Relaxed surfaces of Ni2GaO4 (Fd-3m)

Miller indices refer to the conventional cell with roughly a = 8.2 Å. A slab's termination, or an adsorbate's site, needn't be the most stable one. Unless it was free, the lattice is the bulk crystal's, which may come from another functional.

A (100) slab with F added as an adsorbate (FGa4Ni8O16, net moment 11 μB), relaxed in r2SCAN with the first 14 atoms held:
29
Lattice="5.7918 0 0 0 5.7918 0 0 0 21.2038" pbc="T T F"
O 0.204 2.896 5.765
O 2.74 2.896 5.77
O 0.304 0 5.872
Ni 1.48 1.453 5.856
Ni 1.48 4.339 5.856
O 2.7 0 5.984
Ga 4.365 2.896 6.732
Ni 0 0 7.845
Ni 2.896 0 7.845
O 1.448 1.368 7.788
O 1.448 4.424 7.788
O 4.344 1.368 7.901
O 4.344 4.424 7.901
Ga 1.448 2.896 8.868
O 5.71 0.006 9.748
O 2.971 5.779 9.776
Ni 4.357 1.455 9.9
O 5.724 2.897 9.932
Ni 4.333 4.306 9.906
O 2.942 2.88 9.986
Ga 1.46 0.093 10.839
Ni 0.013 2.874 11.908
O 4.54 1.41 11.968
O 1.402 1.59 11.979
Ni 2.888 2.753 11.973
O 4.312 4.085 11.996
O 1.006 4.594 12.124
Ga 5.176 5.581 12.741
F 5.14 5.711 14.472
